Relaxed structures from a DFT study of W (Im-3m); in shear on (123) along [-1-11]

They can include metastable forms, forms that only their symmetry keeps from distorting, and reference structures, such as a clean host or a free molecule. Many lattices were held, and may come from another functional.

The crystal (W), relaxed in r2SCAN with its shear strain held at 1.4% and its other strains free:
{"group": "P-1", "cell": {"a": 2.73, "b": 2.742, "c": 2.747, "alpha": 109.7, "beta": 109.68, "gamma": 108.77}, "sites": [["W", "1a", 0, 0, 0]]}

The crystal (W), relaxed in r2SCAN with its shear strain held at 3.5% and its other strains free:
{"group": "P-1", "cell": {"a": 2.714, "b": 2.74, "c": 2.754, "alpha": 110.03, "beta": 110.02, "gamma": 107.69}, "sites": [["W", "1a", 0, 0, 0]]}

The crystal (W), relaxed in r2SCAN with its shear strain held at 7% and its other strains free:
{"group": "P-1", "cell": {"a": 2.692, "b": 2.735, "c": 2.767, "alpha": 110.58, "beta": 110.65, "gamma": 105.82}, "sites": [["W", "1a", 0, 0, 0]]}

The crystal (W), relaxed in r2SCAN with its shear strain held at 10.5% and its other strains free:
{"group": "P-1", "cell": {"a": 2.677, "b": 2.727, "c": 2.78, "alpha": 111.09, "beta": 111.32, "gamma": 103.87}, "sites": [["W", "1a", 0, 0, 0]]}

The crystal (W), relaxed in r2SCAN with its shear strain held at 14% and its other strains free:
{"group": "P-1", "cell": {"a": 2.667, "b": 2.717, "c": 2.793, "alpha": 111.59, "beta": 112.02, "gamma": 101.88}, "sites": [["W", "1a", 0, 0, 0]]}

The crystal (W), relaxed in r2SCAN with its shear strain held at 21% and its other strains free:
{"group": "P-1", "cell": {"a": 2.665, "b": 2.696, "c": 2.813, "alpha": 112.52, "beta": 113.31, "gamma": 97.88}, "sites": [["W", "1a", 0, 0, 0]]}

The crystal (W), relaxed in r2SCAN with its shear strain held at 19.25% and its other strains free:
{"group": "P-1", "cell": {"a": 2.664, "b": 2.699, "c": 2.809, "alpha": 112.29, "beta": 113.0, "gamma": 98.86}, "sites": [["W", "1a", 0, 0, 0]]}

The crystal (W), relaxed in r2SCAN with its shear strain held at 17.5% and its other strains free:
{"group": "P-1", "cell": {"a": 2.664, "b": 2.705, "c": 2.804, "alpha": 112.06, "beta": 112.66, "gamma": 99.87}, "sites": [["W", "1a", 0, 0, 0]]}

The crystal (W), relaxed in PBEsol with its shear strain held at 1.4% and its other strains free:
{"group": "P-1", "cell": {"a": 2.719, "b": 2.731, "c": 2.736, "alpha": 109.7, "beta": 109.68, "gamma": 108.77}, "sites": [["W", "1a", 0, 0, 0]]}

The crystal (W), relaxed in PBEsol with its shear strain held at 3.5% and its other strains free:
{"group": "P-1", "cell": {"a": 2.702, "b": 2.729, "c": 2.743, "alpha": 110.04, "beta": 110.02, "gamma": 107.69}, "sites": [["W", "1a", 0, 0, 0]]}

The crystal (W), relaxed in PBEsol with its shear strain held at 7% and its other strains free:
{"group": "P-1", "cell": {"a": 2.681, "b": 2.724, "c": 2.755, "alpha": 110.59, "beta": 110.67, "gamma": 105.81}, "sites": [["W", "1a", 0, 0, 0]]}

The crystal (W), relaxed in PBEsol with its shear strain held at 10.5% and its other strains free:
{"group": "P-1", "cell": {"a": 2.667, "b": 2.717, "c": 2.768, "alpha": 111.13, "beta": 111.36, "gamma": 103.88}, "sites": [["W", "1a", 0, 0, 0]]}

The crystal (W), relaxed in PBEsol with its shear strain held at 14% and its other strains free:
{"group": "P-1", "cell": {"a": 2.657, "b": 2.708, "c": 2.78, "alpha": 111.64, "beta": 112.05, "gamma": 101.89}, "sites": [["W", "1a", 0, 0, 0]]}

The crystal (W), relaxed in PBEsol with its shear strain held at 21% and its other strains free:
{"group": "P-1", "cell": {"a": 2.656, "b": 2.69, "c": 2.8, "alpha": 112.65, "beta": 113.45, "gamma": 97.89}, "sites": [["W", "1a", 0, 0, 0]]}

The crystal (W), relaxed in PBEsol with its shear strain held at 19.25% and its other strains free:
{"group": "P-1", "cell": {"a": 2.655, "b": 2.693, "c": 2.797, "alpha": 112.4, "beta": 113.11, "gamma": 98.88}, "sites": [["W", "1a", 0, 0, 0]]}

The crystal (W), relaxed in PBEsol with its shear strain held at 17.5% and its other strains free:
{"group": "P-1", "cell": {"a": 2.654, "b": 2.698, "c": 2.791, "alpha": 112.14, "beta": 112.74, "gamma": 99.89}, "sites": [["W", "1a", 0, 0, 0]]}

The crystal (W), relaxed in RPBE with its shear strain held at 1.4% and its other strains free:
{"group": "P-1", "cell": {"a": 2.755, "b": 2.767, "c": 2.772, "alpha": 109.7, "beta": 109.69, "gamma": 108.77}, "sites": [["W", "1a", 0, 0, 0]]}

The crystal (W), relaxed in RPBE with its shear strain held at 3.5% and its other strains free:
{"group": "P-1", "cell": {"a": 2.739, "b": 2.765, "c": 2.779, "alpha": 110.04, "beta": 110.04, "gamma": 107.68}, "sites": [["W", "1a", 0, 0, 0]]}

The crystal (W), relaxed in RPBE with its shear strain held at 7% and its other strains free:
{"group": "P-1", "cell": {"a": 2.718, "b": 2.761, "c": 2.791, "alpha": 110.59, "beta": 110.69, "gamma": 105.81}, "sites": [["W", "1a", 0, 0, 0]]}

The crystal (W), relaxed in RPBE with its shear strain held at 10.5% and its other strains free:
{"group": "P-1", "cell": {"a": 2.703, "b": 2.753, "c": 2.804, "alpha": 111.12, "beta": 111.37, "gamma": 103.87}, "sites": [["W", "1a", 0, 0, 0]]}

The crystal (W), relaxed in RPBE with its shear strain held at 14% and its other strains free:
{"group": "P-1", "cell": {"a": 2.694, "b": 2.744, "c": 2.818, "alpha": 111.65, "beta": 112.08, "gamma": 101.89}, "sites": [["W", "1a", 0, 0, 0]]}

The crystal (W), relaxed in RPBE with its shear strain held at 21% and its other strains free:
{"group": "P-1", "cell": {"a": 2.694, "b": 2.727, "c": 2.836, "alpha": 112.66, "beta": 113.45, "gamma": 97.89}, "sites": [["W", "1a", 0, 0, 0]]}

The crystal (W), relaxed in RPBE with its shear strain held at 19.25% and its other strains free:
{"group": "P-1", "cell": {"a": 2.692, "b": 2.729, "c": 2.835, "alpha": 112.42, "beta": 113.14, "gamma": 98.86}, "sites": [["W", "1a", 0, 0, 0]]}

The crystal (W), relaxed in RPBE with its shear strain held at 17.5% and its other strains free:
{"group": "P-1", "cell": {"a": 2.692, "b": 2.734, "c": 2.828, "alpha": 112.15, "beta": 112.77, "gamma": 99.88}, "sites": [["W", "1a", 0, 0, 0]]}
